Relaxed structures from a DFT study of these cases:
- an O vacancy with added 2 H near the interface of amorphous Al2O3 on amorphous InGaZn4O7
- an O vacancy near the interface of amorphous Al2O3 on amorphous InGaZn4O7

They can include metastable forms and reference structures, such as a clean host or a free molecule. Learned potentials proposed many of the starting structures, and made any amorphous part.

A periodic cell (Al52Ga11H2In11O154Zn44, charge +2), relaxed in r2SCAN:
274
Lattice="11 0 0 0 11 0 0 0 25.5228" pbc="T T T"
Al 3.616 1.328 0.065
Zn 3.555 4.347 0.077
O 5.501 3.833 0.171
O 8.573 7.741 0.196
Zn 0.551 1.296 0.253
Al 10.686 4.538 0.379
Zn 2.248 6.956 0.399
Zn 5.093 8.633 0.417
Ga 6.637 0.486 0.529
Zn 10.52 7.867 0.476
O 6.997 9.714 0.599
In 7.578 5.806 0.686
O 3.202 8.819 0.791
Zn 8.605 2.303 1.419
O 2.992 5.577 1.445
O 6.02 7.191 1.442
O 3.94 1.875 1.71
O 10.408 1.561 1.85
O 6.865 1.376 2.117
O 7.755 3.984 2.068
O 0.876 7.596 2.085
O 10.847 4.459 2.165
In 7.748 8.445 2.15
In 5.691 3.199 2.28
Zn 4.458 6.52 2.381
Zn 1.349 5.687 2.583
O 8.704 6.596 2.568
Zn 2.359 8.907 2.637
Zn 10.712 10.895 2.796
O 9.545 9.363 2.966
O 1.67 10.692 3.028
Ga 3.045 0.966 3.068
Zn 0.327 2.768 3.195
O 4.879 4.889 3.326
Zn 10.497 7.693 3.531
In 8.944 4.821 3.644
O 3.805 7.923 3.608
O 6.963 9.611 3.66
Zn 6.324 0.635 3.844
O 2.161 2.45 3.818
O 4.413 10.989 3.806
O 5.459 2.522 4.393
O 1.952 5.488 4.442
Zn 5.248 9.011 4.422
Ga 8.658 10.053 4.607
O 10.2 3.39 4.728
In 3.432 3.871 4.667
O 10.291 0.2 4.785
Zn 5.741 5.803 4.817
O 0.947 8.413 4.828
O 9.955 6.349 5.043
Zn 2.617 7.312 5.058
Zn 1.043 10.37 5.178
O 7.683 0.491 5.342
O 7.565 5.055 5.267
O 6.369 7.431 5.551
Zn 4.338 0.622 5.667
In 0.378 4.868 5.745
O 8.931 8.697 5.827
Zn 9.445 1.629 5.893
Ga 8.144 6.91 5.895
O 2.467 0.331 6.11
O 4.651 4.716 6.088
In 6.46 3.308 6.158
O 5.065 9.819 6.197
In 10.784 8.011 6.582
O 1.842 3.643 6.655
O 3.283 7.77 6.802
Zn 6.656 10.862 6.889
O 5.434 1.536 7.029
Zn 1.535 1.714 6.97
O 8.222 2.538 7.128
Zn 5.345 8.189 7.196
Zn 2.887 9.677 7.288
O 0.599 6.218 7.42
O 0.82 9.565 7.434
O 10.73 1.56 7.57
O 8.745 6.941 7.724
Zn 4.699 5.193 7.965
O 6.269 4.115 8.201
Zn 2.365 6.872 8.208
Zn 4.25 1.287 8.532
Zn 9.723 2.955 8.505
Ga 1.986 3.913 8.506
O 5.625 6.841 8.518
O 6.787 9.767 8.455
Zn 0.072 10.909 8.585
Zn 7.009 2.401 8.725
Zn 7.316 5.717 8.788
O 3.834 10.418 8.817
O 2.579 2.201 8.879
Zn 10.269 5.81 8.904
O 3.132 5.195 9.115
In 8.351 8.588 9.081
O 8.813 4.578 9.309
O 0.411 4.037 9.433
O 9.54 10.213 9.654
O 2.416 7.778 9.848
O 5.702 1.521 9.91
O 8.591 2.172 10.061
Zn 5.744 10.396 10.069
O 10.5 7.215 10.211
O 1.107 0.071 10.264
O 7.569 7.186 10.413
Zn 5.568 7.38 10.377
In 2.827 9.738 10.532
Ga 8.602 0.477 10.712
In 2.138 1.804 10.927
Ga 8.361 3.837 11.032
Ga 1.119 7.346 11.044
O 4.775 8.998 11.083
Zn 3.506 5.256 11.169
Ga 5.397 2.629 11.329
Zn 0.338 4.463 11.347
O 6.562 4.083 11.361
Zn 10.811 9.998 11.394
O 7.213 10.547 11.378
O 3.69 3.322 11.544
O 3.519 0.445 11.667
Zn 9.056 7.09 11.674
O 9.545 5.053 11.84
O 4.89 6.365 11.942
O 1.663 5.785 12.005
O 1.344 8.879 12.045
O 9.725 0.474 12.217
O 0.689 2.684 12.219
O 9.607 8.734 12.541
Zn 6.41 5.543 12.781
Zn 4.404 8.287 12.806
O 8.411 2.794 12.859
Zn 8.159 9.902 12.917
O 5.606 1.773 13.095
Ga 10.092 2.095 13.063
Al 4.13 0.578 13.29
O 7.899 6.47 13.729
Zn 9.499 5.346 13.764
Zn 0.275 8.815 13.765
Zn 4.284 3.275 13.947
Al 1.83 6.034 13.889
O 3.044 7.326 13.916
Zn 1.578 2.787 14.035
O 4.521 10.055 13.999
Ga 7.075 2.529 14.066
O 0.109 6.741 14.057
O 3.111 1.658 14.183
O 2.735 4.461 14.2
O 6.181 4.181 14.32
O 10.523 3.822 14.361
O 7.336 10.113 14.649
O 10.664 1.262 14.659
O 5.692 7.9 14.65
Al 4.126 7.292 15.244
Al 7.455 7.403 15.208
Al 5.692 9.691 15.257
Al 0.257 10.683 15.344
H 10.269 1.699 15.447
O 7.67 1.704 15.656
Al 10.935 6.726 15.841
O 1.574 5.892 15.853
O 9.165 7.702 15.947
Al 8.027 0.007 15.989
O 4.323 5.715 16.043
O 1.473 3.15 16.146
O 4.619 3.234 16.119
Al 10.773 3.844 16.096
Al 2.805 4.451 16.069
Al 5.941 4.639 16.074
O 9.665 10.4 16.184
O 6.882 6.239 16.415
O 5.342 0.021 16.55
O 10.03 5.393 16.604
O 1.169 0.261 16.671
O 3.566 8.107 16.695
O 6.646 8.807 16.771
O 7.435 3.99 16.934
Al 4.849 1.724 17.044
O 9.883 2.708 17.074
Al 9.658 8.921 17.087
O 0.4 8.078 17.22
Al 1.631 1.779 17.318
Al 7.954 2.354 17.479
Al 8.458 5.309 17.535
Al 3.616 6.318 17.707
Al 2.258 8.665 17.736
O 7.701 0.045 17.768
O 3.3 1.467 17.872
O 3.001 4.65 17.865
Al 6.473 7.4 17.959
H 0.44 7.533 18.044
Al 6.101 10.201 18.046
O 6.144 2.268 18.174
O 5.133 6.36 18.56
O 2.405 7.164 18.647
O 1.088 2.746 18.74
O 7.836 6.539 18.685
O 9.403 9.322 18.758
O 2.317 10.002 18.802
O 8.832 1.843 19.049
Al 10.231 2.981 19.041
O 9.209 4.482 19.039
O 5.86 8.745 19.082
Al 8.94 0.088 19.287
Al 3.367 0.359 19.274
O 5.115 0.11 19.353
Al 2.423 3.947 19.365
Al 5.737 3.02 19.71
O 3.904 3.048 20.045
O 1.205 5.142 20.03
O 6.516 4.577 20.106
O 0.728 8.347 20.113
O 10.674 0.17 20.233
Al 8.285 5.506 20.194
Al 10.001 8.437 20.158
Al 5.278 5.822 20.255
Al 2.078 6.862 20.383
Al 1.204 10.064 20.422
O 9.447 6.875 20.54
Al 5.007 8.585 20.641
O 7.733 10.758 20.568
O 3.614 5.591 20.701
O 2.424 0.381 20.776
O 10.63 2.946 20.865
Al 6.096 0.321 20.952
O 3.271 8.298 21.004
O 5.848 2.043 21.159
O 5.886 7.139 21.256
Al 0.625 4.281 21.44
Al 10.754 1.361 21.659
O 9.495 9.132 21.684
O 5.266 9.942 21.69
Al 4.174 2.63 21.859
O 2.25 3.666 22.063
O 8.374 5.471 22.06
O 1.802 6.562 22.15
Al 8.394 10.442 22.248
Al 9.023 7.212 22.251
O 0.937 10.013 22.343
O 9.223 1.097 22.491
Al 2.334 0.277 22.592
Al 3.3 5.301 22.553
O 3.938 1.11 22.757
O 4.733 4.07 22.803
Al 2.951 8.038 22.788
O 1.05 1.566 22.937
O 6.82 0.3 22.966
O 10.801 4.712 22.961
O 7.641 7.885 23.062
O 4.199 6.813 23.195
Al 5.971 7.197 23.159
O 10.435 7.44 23.31
O 7.552 3.331 23.414
Al 8.967 4.504 23.377
Al 10.609 9.264 23.408
Al 5.043 10.53 23.42
O 3.235 9.813 23.505
Al 7.902 1.617 23.56
Al 0.818 6.302 23.694
Al 1.638 3.214 23.804
O 8.956 9.934 23.912
Al 6.04 4.173 24.021
O 2.268 5.043 24.095
O 5.75 8.85 24.117
O 6.526 5.839 24.246
O 1.917 7.826 24.241
Al 7.707 8.869 24.593
O 3.038 2.703 24.747
Al 2.11 9.547 25.04
O 5.042 0.391 25.093
O 0.402 3.119 25.138
O 9.081 4.692 25.146
O 0.291 9.512 25.101
O 8.025 1.429 25.281
O 2.171 0.299 25.519
O 0.344 6.102 25.452

A periodic cell (Al52Ga11H2In11O154Zn44, charge +2), relaxed in r2SCAN:
274
Lattice="11 0 0 0 11 0 0 0 25.5228" pbc="T T T"
Al 3.577 1.331 0.045
Zn 3.493 4.321 0.067
O 5.428 3.779 0.178
O 8.557 7.76 0.204
Zn 0.533 1.325 0.257
Al 10.645 4.535 0.353
Zn 2.218 6.921 0.367
Zn 5.071 8.616 0.418
Ga 6.591 0.485 0.514
Zn 10.487 7.833 0.604
O 6.969 9.716 0.573
In 7.562 5.816 0.701
O 3.182 8.807 0.794
Zn 8.569 2.294 1.414
O 2.967 5.568 1.438
O 5.997 7.192 1.456
O 3.891 1.866 1.694
O 10.385 1.562 1.843
O 6.825 1.364 2.107
O 7.729 3.976 2.07
O 10.831 4.439 2.14
O 0.862 7.565 2.134
In 7.729 8.453 2.142
In 5.662 3.193 2.28
Zn 4.43 6.508 2.384
Zn 1.334 5.657 2.59
O 8.679 6.587 2.559
Zn 2.353 8.883 2.637
Zn 10.694 10.883 2.756
O 9.542 9.348 2.951
O 1.655 10.674 3.018
Ga 3.031 0.957 3.067
Zn 0.312 2.759 3.195
O 4.852 4.883 3.332
In 8.932 4.814 3.642
Zn 10.492 7.698 3.586
O 3.795 7.915 3.619
O 6.957 9.622 3.65
O 2.144 2.432 3.83
O 4.392 10.984 3.815
Zn 6.303 0.642 3.855
O 5.461 2.523 4.382
Zn 5.261 8.982 4.424
O 1.946 5.473 4.45
Ga 8.652 10.058 4.593
O 10.195 3.385 4.727
In 3.423 3.852 4.687
O 10.288 0.199 4.762
Zn 5.737 5.78 4.82
O 0.941 8.411 4.874
O 9.948 6.33 5.041
Zn 2.609 7.299 5.072
Zn 1.046 10.371 5.108
O 7.685 0.493 5.34
O 7.562 5.04 5.273
O 6.365 7.414 5.544
Zn 4.315 0.557 5.691
In 0.373 4.856 5.754
O 8.938 8.685 5.785
Zn 9.453 1.618 5.893
Ga 8.142 6.907 5.893
O 2.437 0.277 6.122
O 4.654 4.696 6.1
In 6.46 3.286 6.162
O 5.111 9.797 6.192
In 10.764 8.01 6.622
O 1.849 3.618 6.653
O 3.284 7.757 6.815
Zn 6.674 10.854 6.901
O 5.425 1.517 7.002
Zn 1.544 1.691 6.973
O 8.243 2.533 7.133
Zn 5.337 8.18 7.205
Zn 2.818 9.639 7.321
O 0.61 6.204 7.42
O 10.741 1.543 7.577
O 0.803 9.503 7.552
O 8.773 6.972 7.721
Zn 4.723 5.183 7.975
O 6.296 4.108 8.204
Zn 2.366 6.856 8.225
Zn 4.277 1.249 8.528
Zn 9.76 2.954 8.516
Ga 2.009 3.89 8.504
O 5.65 6.833 8.521
O 6.826 9.778 8.482
Zn 0.082 10.916 8.627
Zn 7.07 2.408 8.732
Zn 7.344 5.721 8.786
O 3.839 10.384 8.795
O 2.616 2.187 8.892
Zn 10.302 5.818 8.925
O 3.151 5.173 9.117
In 8.389 8.6 9.124
O 8.843 4.587 9.303
O 0.432 4.032 9.423
O 9.554 10.243 9.708
O 5.758 1.504 9.872
O 2.458 7.729 9.883
O 8.637 2.191 10.103
Zn 5.785 10.386 10.101
O 10.518 7.239 10.215
O 1.144 0.069 10.292
O 7.599 7.18 10.428
Zn 5.6 7.371 10.383
In 2.859 9.714 10.526
Ga 8.633 0.502 10.779
In 2.206 1.784 10.945
Ga 8.428 3.868 11.044
Ga 1.131 7.345 11.07
O 4.806 8.98 11.093
Zn 3.512 5.277 11.164
Ga 5.483 2.606 11.293
Zn 0.386 4.446 11.345
O 6.626 4.072 11.358
Zn 10.837 10.032 11.431
O 7.232 10.579 11.429
O 3.635 0.436 11.602
O 3.787 3.334 11.561
Zn 9.086 7.097 11.71
O 9.61 5.075 11.844
O 4.912 6.353 11.946
O 1.673 5.778 12.024
O 1.388 8.891 12.041
O 0.761 2.679 12.198
O 9.755 0.517 12.287
O 9.623 8.766 12.539
Zn 6.438 5.525 12.765
Zn 4.389 8.251 12.814
O 5.712 1.738 13.044
O 8.51 2.895 12.953
Zn 8.161 9.887 12.959
Ga 10.177 2.146 13.098
Al 4.225 0.561 13.241
Zn 4.305 3.33 13.714
O 7.939 6.425 13.694
Zn 9.563 5.316 13.797
Zn 0.344 8.893 13.762
Al 1.807 6.001 13.927
Zn 1.671 2.826 14.037
O 3.033 7.293 13.956
O 4.523 10.024 13.976
O 3.206 1.687 14.064
Ga 7.113 2.528 14.064
O 0.157 6.863 14.086
O 2.859 4.528 14.214
O 10.781 3.92 14.339
O 6.185 4.157 14.309
O 5.707 7.853 14.638
O 10.735 1.398 14.729
O 7.297 10.114 14.674
Al 7.464 7.339 15.162
Al 4.15 7.225 15.251
Al 5.656 9.668 15.273
Al 0.218 10.773 15.307
H 10.482 1.946 15.512
O 7.681 1.71 15.678
O 1.373 5.679 15.89
Al 10.866 6.831 15.862
O 9.069 7.816 15.896
Al 8.016 0.009 15.98
O 1.784 3.129 16.067
O 4.651 3.209 16.141
Al 0.198 4.191 16.069
Al 3.097 4.311 16.1
Al 5.978 4.598 16.068
O 4.402 5.672 16.074
O 9.661 10.484 16.18
O 6.942 6.191 16.413
O 5.222 0.029 16.539
O 9.896 5.445 16.458
O 1.057 0.431 16.748
O 3.448 7.926 16.687
O 6.437 8.812 16.799
O 0.393 8.208 16.946
O 7.412 3.911 16.98
Al 9.766 8.956 17.016
Al 4.667 1.684 17.058
O 10.633 2.877 17.137
H 1.595 10.8 17.335
Al 1.418 2.082 17.433
Al 7.647 2.218 17.512
Al 8.424 5.303 17.487
O 7.573 0.074 17.739
Al 3.614 6.321 17.745
Al 2.033 8.443 17.672
O 3.135 1.483 17.896
O 3.069 4.637 17.925
Al 6.472 7.428 17.999
Al 5.983 10.178 18.027
O 5.984 2.213 18.216
O 2.262 9.989 18.381
O 5.131 6.41 18.598
O 8.936 1.843 18.735
O 7.84 6.556 18.691
O 2.383 7.108 18.703
O 9.392 9.365 18.676
O 1.196 2.838 19.035
Al 10.29 3.079 18.971
O 9.181 4.488 18.97
Al 8.902 0.11 19.218
Al 3.211 0.239 19.18
O 5.93 8.766 19.161
O 4.973 0.058 19.334
Al 2.495 4.094 19.546
Al 5.675 3.02 19.739
Al 9.911 8.332 20.013
O 3.908 3.034 20.13
O 6.487 4.558 20.08
O 1.12 5.254 20.051
O 0.66 8.416 20.122
Al 8.282 5.479 20.166
O 10.554 0.247 20.28
Al 5.248 5.801 20.265
Al 1.943 6.929 20.39
O 9.54 6.753 20.533
O 7.694 10.897 20.509
Al 4.979 8.553 20.648
Al 0.901 10.075 20.631
O 2.324 0.138 20.722
O 3.57 5.502 20.675
Al 6.015 0.289 20.873
O 10.437 3.046 20.869
O 3.249 8.262 21.008
O 5.874 2.012 21.164
O 5.835 7.104 21.286
Al 0.488 4.366 21.411
O 9.266 9.054 21.485
Al 10.648 1.482 21.657
O 5.258 9.917 21.683
Al 4.244 2.587 21.872
O 2.107 3.755 22.033
O 8.271 5.502 22.033
O 1.765 6.597 22.166
Al 8.98 7.262 22.193
Al 8.37 10.456 22.179
O 9.166 1.118 22.506
Al 3.223 5.283 22.543
O 0.79 10.025 22.457
Al 2.288 0.257 22.562
O 3.889 1.073 22.687
O 1.024 1.587 22.846
O 4.674 4.042 22.827
Al 2.927 8.015 22.795
O 6.798 0.256 22.994
O 10.701 4.791 22.958
O 7.604 7.834 23.105
O 4.153 6.773 23.207
Al 5.933 7.162 23.176
O 10.384 7.49 23.287
O 7.486 3.334 23.419
Al 8.87 4.554 23.364
Al 5.028 10.498 23.405
O 3.182 9.807 23.484
Al 7.838 1.614 23.558
Al 10.593 9.252 23.588
Al 0.74 6.322 23.684
Al 1.588 3.225 23.752
O 8.945 9.908 23.846
Al 5.981 4.157 24.05
O 2.209 5.048 24.105
O 5.693 8.827 24.112
O 1.863 7.848 24.247
O 6.473 5.815 24.288
Al 7.683 8.865 24.575
O 2.982 2.685 24.7
O 4.998 0.394 25.065
O 0.348 3.117 25.085
O 9.031 4.698 25.141
Al 2.086 9.542 25.062
O 0.262 9.494 25.241
O 7.989 1.424 25.278
O 2.129 0.302 25.492
O 0.292 6.113 25.451

A periodic cell (Al52Ga11H2In11O154Zn44, charge +2), relaxed in r2SCAN:
274
Lattice="11 0 0 0 11 0 0 0 25.5228" pbc="T T T"
Al 3.59 1.329 0.037
Zn 3.502 4.328 0.053
Zn 0.54 1.32 0.243
O 5.445 3.804 0.172
O 8.556 7.745 0.199
Al 10.665 4.525 0.349
Zn 2.225 6.941 0.39
Zn 5.079 8.612 0.416
Ga 6.606 0.481 0.513
Zn 10.496 7.831 0.551
O 6.982 9.713 0.578
In 7.568 5.807 0.698
O 3.192 8.819 0.797
Zn 8.575 2.298 1.408
O 2.97 5.564 1.434
O 6.001 7.185 1.46
O 3.897 1.864 1.689
O 10.389 1.557 1.834
O 6.831 1.364 2.105
O 7.73 3.978 2.066
O 10.835 4.428 2.14
O 0.866 7.562 2.119
In 7.731 8.446 2.142
In 5.664 3.191 2.271
Zn 4.43 6.504 2.383
Zn 1.338 5.648 2.585
O 8.691 6.586 2.568
Zn 2.347 8.884 2.63
Zn 10.674 10.88 2.754
O 9.534 9.34 2.967
O 1.645 10.675 3.01
Ga 3.028 0.953 3.053
Zn 0.308 2.749 3.196
O 4.835 4.868 3.322
In 8.932 4.801 3.64
Zn 10.482 7.675 3.554
O 3.781 7.908 3.619
O 6.953 9.62 3.648
O 2.14 2.419 3.828
O 4.38 10.979 3.818
Zn 6.293 0.647 3.852
O 5.468 2.52 4.372
Zn 5.253 8.983 4.398
O 1.934 5.46 4.451
Ga 8.642 10.045 4.607
O 10.19 3.375 4.73
In 3.415 3.836 4.686
O 10.276 0.191 4.769
Zn 5.738 5.742 4.802
O 0.924 8.409 4.857
O 9.938 6.331 5.043
Zn 2.588 7.29 5.064
Zn 1.042 10.368 5.078
O 7.676 0.496 5.332
O 7.559 5.013 5.271
O 6.357 7.39 5.497
Zn 4.272 0.519 5.698
In 0.365 4.842 5.759
O 8.905 8.685 5.833
Zn 9.435 1.599 5.915
Ga 8.13 6.88 5.877
O 2.402 0.245 6.143
O 4.646 4.679 6.096
In 6.446 3.26 6.171
O 5.104 9.77 6.188
In 10.759 7.995 6.6
O 1.829 3.596 6.663
O 3.23 7.739 6.823
Zn 6.646 10.87 6.876
O 5.369 1.508 6.995
Zn 1.512 1.669 6.994
Zn 5.256 8.103 7.113
O 8.216 2.508 7.159
O 0.583 6.192 7.421
Zn 2.778 9.625 7.366
O 10.71 1.494 7.606
O 0.788 9.443 7.6
O 8.729 6.904 7.709
Zn 4.681 5.138 7.98
O 6.269 4.088 8.213
Zn 2.326 6.841 8.257
Zn 4.246 1.246 8.54
Ga 1.984 3.873 8.519
O 5.624 6.809 8.454
O 6.851 9.91 8.499
Zn 9.736 2.913 8.552
Zn 0.061 10.868 8.649
Zn 7.047 2.405 8.774
Zn 7.331 5.674 8.784
O 3.794 10.381 8.835
O 2.555 2.147 8.887
Zn 10.274 5.783 8.925
In 8.306 8.576 9.011
O 3.125 5.155 9.134
O 0.389 4.019 9.405
O 8.816 4.54 9.362
O 9.522 10.148 9.686
O 5.708 1.52 9.903
O 2.458 7.69 9.933
O 8.607 2.126 10.132
Zn 5.744 10.412 10.073
O 10.544 7.202 10.215
Zn 5.525 7.29 10.305
O 1.108 10.98 10.343
O 7.548 7.171 10.355
In 2.849 9.67 10.588
Ga 8.543 0.392 10.703
In 2.164 1.752 10.941
O 4.83 8.954 11.02
Ga 8.406 3.816 11.112
Ga 1.13 7.284 11.118
Ga 5.414 2.617 11.339
Zn 0.281 4.412 11.345
Zn 3.47 5.242 11.273
O 6.604 4.044 11.412
Zn 10.811 9.889 11.411
O 3.706 3.299 11.537
O 7.16 10.517 11.456
O 3.588 0.413 11.646
Zn 9.04 7.09 11.598
O 9.53 5.11 11.888
O 4.919 6.36 11.956
O 0.668 2.644 12.114
O 1.589 5.701 12.063
O 9.647 0.333 12.232
O 1.434 8.787 12.167
O 9.598 8.689 12.533
Zn 6.444 5.519 12.799
Zn 4.933 8.355 12.778
Ga 10.159 1.904 12.972
O 8.57 2.837 12.957
Zn 8.171 9.881 12.981
O 5.68 1.757 13.09
Al 4.194 0.577 13.272
H 2.447 7.966 13.42
O 7.866 6.529 13.741
Zn 9.59 5.627 13.802
O 2.882 7.206 13.876
Zn 0.177 8.968 13.863
Zn 4.325 3.254 13.974
Al 1.551 5.729 13.995
O 4.525 10.031 13.972
Ga 7.145 2.544 14.069
Zn 1.588 2.693 14.069
O 3.183 1.637 14.174
O 2.798 4.414 14.238
O 0.144 6.968 14.231
O 6.205 4.167 14.324
O 0.059 4.394 14.3
O 10.951 1.601 14.565
O 5.611 7.867 14.576
O 7.291 10.076 14.713
Al 4.039 7.257 15.198
Al 7.414 7.465 15.214
Al 0.184 0.02 15.271
Al 5.613 9.718 15.321
O 7.678 1.726 15.683
Al 8.002 0.026 16.02
Al 10.85 3.937 16.014
O 4.347 5.716 16.017
O 1.669 5.871 15.95
Al 0.124 6.788 16.012
O 8.952 7.92 16.002
Al 2.915 4.419 16.118
Al 5.953 4.685 16.064
O 1.529 3.231 16.209
O 4.618 3.264 16.15
O 9.691 10.6 16.172
O 6.859 6.293 16.418
O 5.283 0.087 16.545
O 10.018 5.505 16.55
O 3.439 8.024 16.634
O 1.107 0.515 16.746
O 6.293 8.794 16.767
O 7.448 4.07 16.893
O 0.428 8.269 16.976
Al 9.8 9.038 16.997
Al 4.854 1.763 17.087
O 9.924 2.916 17.077
H 1.585 10.831 17.325
Al 8.049 2.485 17.403
Al 1.663 2.042 17.468
Al 8.471 5.402 17.508
Al 3.591 6.342 17.692
Al 2.069 8.511 17.68
O 7.643 10.888 17.768
O 3.292 1.521 17.927
O 3.072 4.646 17.941
Al 6.436 7.419 17.964
Al 6.016 10.169 18.034
O 6.201 2.282 18.16
O 2.299 10.057 18.385
O 5.105 6.393 18.566
O 7.816 6.591 18.702
O 2.414 7.155 18.688
O 9.509 9.384 18.699
O 8.886 1.81 18.908
O 1.091 2.865 18.896
Al 10.218 3.061 19.008
O 9.139 4.506 19.013
O 5.915 8.752 19.149
Al 8.89 0.071 19.224
Al 3.302 0.249 19.205
O 5.057 0.092 19.341
Al 2.528 4.135 19.566
Al 5.786 3.009 19.695
O 1.131 5.272 20.035
Al 9.979 8.359 20.039
O 3.971 3.042 20.104
O 6.506 4.581 20.095
O 0.726 8.424 20.142
Al 8.248 5.519 20.184
Al 5.245 5.799 20.233
O 10.611 0.251 20.31
Al 1.977 6.949 20.382
O 9.526 6.793 20.531
O 7.73 10.8 20.549
Al 0.956 10.095 20.639
O 2.387 0.157 20.726
O 3.57 5.506 20.66
Al 5.008 8.548 20.651
Al 6.077 0.28 20.902
O 10.475 3.057 20.879
O 3.28 8.263 21.01
O 5.947 2.015 21.143
O 5.851 7.087 21.269
Al 0.497 4.398 21.406
O 9.41 9.079 21.561
Al 10.673 1.486 21.658
O 5.277 9.913 21.685
Al 4.329 2.584 21.84
O 2.115 3.77 21.998
O 8.296 5.52 22.05
O 1.785 6.6 22.16
Al 9.017 7.264 22.207
Al 8.414 10.446 22.206
O 9.194 1.12 22.519
Al 3.242 5.281 22.53
O 0.863 10.024 22.467
Al 2.335 0.27 22.566
O 3.942 1.086 22.677
O 1.06 1.591 22.842
O 4.699 4.045 22.81
Al 2.952 8.017 22.794
O 6.816 0.262 22.99
O 10.72 4.799 22.962
O 7.621 7.874 23.066
O 4.178 6.769 23.195
Al 5.958 7.164 23.156
O 10.407 7.475 23.317
O 7.505 3.341 23.416
Al 8.893 4.558 23.369
Al 5.053 10.495 23.406
Al 10.606 9.255 23.54
O 3.222 9.811 23.491
Al 7.856 1.621 23.555
Al 1.614 3.22 23.731
Al 0.774 6.315 23.689
O 8.962 9.915 23.878
Al 6 4.169 24.04
O 2.231 5.037 24.088
O 5.719 8.82 24.117
O 6.505 5.826 24.273
O 1.9 7.839 24.25
Al 7.692 8.864 24.575
O 3.007 2.685 24.688
Al 2.1 9.544 25.047
O 5.015 0.391 25.067
O 0.373 3.114 25.075
O 9.049 4.691 25.146
O 0.278 9.487 25.211
O 7.996 1.43 25.276
O 2.142 0.303 25.484
O 0.32 6.101 25.454
